Relaxed structures from a DFT study of an N vacancy near the interface of Si3N4 on the polar faces of GaN

They can include metastable forms and reference structures, such as a clean host or a free molecule. Learned potentials proposed many of the starting structures, and made any amorphous part.

A reaction's end (Ga75H23N145Si50, charge +1), relaxed in HSE06:
293
Lattice="11.4786 0 0 -0.4415 11.4701 0 -0.2932 -0.2245 23.9293" pbc="T T T"
H 7.358 10.245 0.016
N 10.252 1.281 0.439
H 0.307 3.999 0.409
N 0.022 6.676 0.509
N 9.15 4.419 0.647
N 1.781 0.321 0.827
N 7.06 1.938 0.794
N 6.119 4.966 0.754
N 2.208 8.781 0.831
N 10.567 9.652 0.783
N 4.342 11.06 0.774
N 3.924 2.658 0.855
N 3.027 5.666 0.896
N 8.31 7.355 0.918
N 5.272 8.037 0.897
N 7.464 10.384 1.007
Ga 8.788 2.493 1.261
Ga 9.266 10.979 1.333
Ga 6.569 0.245 1.43
Ga 0.513 1.514 1.407
H 1.385 2.996 1.367
Ga 5.763 3.139 1.403
Ga 10.819 5.045 1.365
Ga 4.737 6.226 1.423
Ga 1.792 6.971 1.374
Ga 10.12 7.883 1.351
Ga 0.894 10.1 1.403
Ga 3.437 0.853 1.474
Ga 7.814 5.57 1.45
Ga 3.942 9.311 1.492
Ga 2.749 3.983 1.605
Ga 7.003 8.603 1.564
N 11.014 4.794 3.245
N 8.835 2.483 3.264
N 10.127 7.823 3.304
N 9.248 10.917 3.302
N 6.563 0.173 3.387
N 3.506 0.919 3.419
N 0.385 1.681 3.358
N 5.693 3.233 3.364
N 7.899 5.53 3.365
N 4.832 6.291 3.384
N 1.72 7.056 3.351
N 3.934 9.339 3.409
N 0.843 10.086 3.368
N 2.634 3.973 3.502
N 7.022 8.592 3.462
Ga 1.725 0.404 4.02
Ga 10.115 1.209 4.011
Ga 7.046 1.969 3.961
Ga 0.841 3.462 3.988
Ga 9.238 4.244 3.965
Ga 6.125 5.004 4.025
Ga 3.054 5.794 4.026
Ga -0.023 6.577 4.006
Ga 8.369 7.316 4.019
Ga 2.152 8.83 4.032
Ga 10.557 9.624 3.989
Ga 7.479 10.406 4.011
Ga 3.962 2.686 4.076
Ga 5.251 8.059 4.063
Ga 4.38 11.127 4.063
N 7.032 1.967 5.928
N 0.824 3.489 5.939
N 9.241 4.259 5.91
N -0.049 6.556 5.944
N 10.548 9.626 5.938
N 1.713 0.432 5.976
N 10.113 1.203 5.962
N 3.933 2.714 6.006
N 6.136 5.012 5.96
N 3.043 5.79 5.97
N 8.361 7.326 5.952
N 5.247 8.073 5.991
N 2.15 8.852 5.973
N 7.475 10.395 5.957
N 4.368 11.136 6.001
Ga 6.583 0.19 6.607
Ga 3.473 0.937 6.642
Ga 0.4 1.711 6.63
Ga 8.785 2.477 6.587
Ga 5.704 3.225 6.609
Ga 2.596 4 6.604
Ga 11 4.767 6.592
Ga 7.906 5.534 6.562
Ga 4.808 6.281 6.614
Ga 1.727 7.066 6.605
Ga 10.121 7.855 6.601
Ga 7.022 8.607 6.581
Ga 3.915 9.349 6.62
Ga 0.828 10.126 6.633
Ga 9.234 10.89 6.619
N 8.773 2.486 8.535
N 11.005 4.777 8.537
N 7.895 5.551 8.495
N 1.726 7.074 8.538
N 10.122 7.888 8.545
N 7.009 8.614 8.52
N 6.562 0.182 8.563
N 3.461 0.949 8.587
N 0.403 1.715 8.595
N 5.684 3.224 8.551
N 2.589 4.003 8.557
N 4.803 6.274 8.553
N 3.905 9.342 8.554
N 0.828 10.133 8.595
N 9.227 10.895 8.573
Ga 9.219 4.289 9.131
Ga -0.044 6.587 9.144
Ga 8.346 7.341 9.12
Ga 5.247 8.068 9.147
Ga 10.099 1.216 9.197
Ga 7.008 1.966 9.196
Ga 3.911 2.737 9.221
Ga 0.846 3.502 9.245
Ga 6.144 5.004 9.165
Ga 3.025 5.785 9.202
Ga 2.146 8.845 9.227
Ga 7.455 10.384 9.194
Ga 4.334 11.125 9.185
Ga 1.719 0.428 9.288
Ga 10.557 9.665 9.288
N 8.348 7.37 11.033
N 10.069 1.237 11.134
N 9.206 4.334 11.051
N 6.149 4.976 11.111
N 3.011 5.795 11.145
N -0.056 6.627 11.059
N 5.25 8.037 11.079
N 4.286 11.081 11.117
N 7 1.954 11.159
N 3.903 2.75 11.174
N 0.834 3.522 11.236
N 2.15 8.824 11.18
N 7.434 10.387 11.161
N 1.723 0.42 11.262
N 10.558 9.735 11.314
Ga 6.481 0.151 11.721
Ga 8.78 2.559 11.699
Ga 10.966 4.86 11.656
Ga 7.878 5.617 11.714
Ga 4.803 6.241 11.708
Ga 10.093 7.89 11.73
Ga 7.001 8.579 11.704
Ga 3.935 9.271 11.75
Ga 0.359 1.706 11.847
Ga 5.673 3.211 11.779
Ga 1.678 7.044 11.818
Ga 3.496 0.954 11.862
Ga 2.61 4.045 11.923
Ga 9.132 10.995 11.864
Ga 0.932 10.098 12.005
H 3.747 1.115 13.447
H 0.214 1.519 13.391
N 8.943 2.954 13.548
N 6.1 0.014 13.553
N 10.793 5.2 13.586
N 8.081 5.774 13.628
N 5.013 6.09 13.604
N 9.986 7.817 13.626
N 6.973 8.274 13.592
N 1.391 7.133 13.738
N 4.05 8.673 13.74
N 2.942 4.278 13.801
N 9.018 0.005 13.938
N 5.569 3.131 13.876
H -0.02 4.539 14.012
N 1.559 9.818 13.955
H 6.537 3.385 14.1
Si 9.151 4.574 14.075
Si 8.391 7.415 14.144
H 4.26 9.607 14.122
Si 5.487 7.602 14.19
Si -0.229 6.839 14.258
Si 4.544 4.643 14.361
H 0.446 2.662 14.461
Si 2.373 8.341 14.476
H 9.314 10.981 14.488
Si 5.598 1.341 14.582
Si 6.954 11.189 14.622
Si 8.831 1.722 14.712
N 0.547 3.402 15.158
Si 0.89 10.605 15.245
N 7.252 1.381 15.287
Si 2.167 3.917 15.27
N 1.518 0.811 15.505
N 9.198 4.329 15.742
N 10.667 10.657 15.668
N 8.454 7.866 15.849
N 4.648 0.477 15.904
N 10.094 1.844 15.907
N 3.353 2.75 15.854
N 5.681 7.653 15.902
N 6.578 10.184 15.927
N -0.405 6.796 16.008
N 4.687 4.838 16.094
Si 10.606 3.466 16.167
N 2.793 8.053 16.168
Si -0.103 0.814 16.269
Si 3.012 1.186 16.281
H 9.038 5.12 16.349
N 1.934 5.264 16.401
Si 7.023 8.597 16.428
Si 9.79 7.595 16.884
Si 4.364 7.939 16.893
N 1.277 10.038 16.887
Si 5.26 10.877 16.911
Si 4.514 3.349 16.987
H 6.389 2.058 17.065
Si 0.476 5.763 17.144
Si 3.427 5.402 17.202
Si -0.374 10.207 17.286
N 4.236 9.588 17.521
N 11.056 4.226 17.609
Si 2.503 9.181 17.586
N 5.667 2.365 17.723
H 6.784 6.066 17.831
N 2.571 1.361 17.93
N 10.285 8.927 17.927
N -0.153 0.324 17.994
N 9.378 6.446 18.078
N 4.048 6.71 18.095
N 7.069 8.782 18.145
N 6.824 0.134 18.173
N 3.476 4.012 18.209
H 2 0.628 18.322
N 0.581 6.767 18.578
H 8.726 2.154 18.657
Si 7.906 6.011 18.782
Si 2.655 2.733 18.94
Si 7.35 10.376 18.866
Si 10.034 3.91 19.033
Si 5.882 1.289 19.149
N 9.633 2.226 19.107
N 8.328 4.446 19.333
N 2.093 8.876 19.324
Si 10.35 0.701 19.395
Si 10.541 6.536 19.358
N 8.958 10.694 19.491
Si 10.086 9.317 19.621
Si 6.479 8.144 19.702
Si 4.255 6.301 19.81
Si 1.581 7.301 19.915
N 4.955 -0.051 19.955
N 1.297 3.048 19.998
N 3.787 2.301 20.132
N 10.909 4.999 20.056
N 5.39 4.92 20.183
N 7.469 6.874 20.235
N 2.539 5.892 20.252
N 9.869 7.795 20.307
N 4.874 7.945 20.261
N 6.622 9.771 20.305
N 6.367 2.499 20.364
Si 7.068 4.07 20.415
N 2.111 0.344 20.533
Si 1.122 4.704 20.556
N -0.048 9.91 20.573
Si 1.697 10.084 20.573
Si 3.75 0.742 20.806
Si 4.864 3.376 20.758
Si 4.762 9.756 20.788
N 10.968 0.952 21.131
Si 1.104 1.618 21.079
H -0.409 10.717 21.093
Si 8.657 7.396 21.448
N 0.673 7.411 21.534
H 0.138 8.278 21.48
N 3.12 9.902 21.662
Si 7.234 10.102 21.905
N 8.361 0.279 22.191
N 7.306 4.339 22.157
N 0.751 4.891 22.264
N 9.513 6.047 22.344
N 8.168 8.752 22.321
N 10.022 3.052 22.437
N 4.471 3.643 22.417
N 5.511 10.164 22.386
N 4.02 0.944 22.489
Si 9.796 1.257 22.476
H 7.571 0.816 22.564
N 1.557 2.338 22.628
H 5.418 6.134 22.583
Si -0.201 6.286 22.597
Si 8.9 4.43 22.799
Si 0.224 3.434 22.867
Si 5.738 4.736 22.932
Si 4.035 10.829 22.951
Si 3.407 2.416 23.074
H 1.959 8.571 23.74
H 10.213 9.414 23.693
H 7.963 7.296 23.839
H 5.021 7.868 23.809
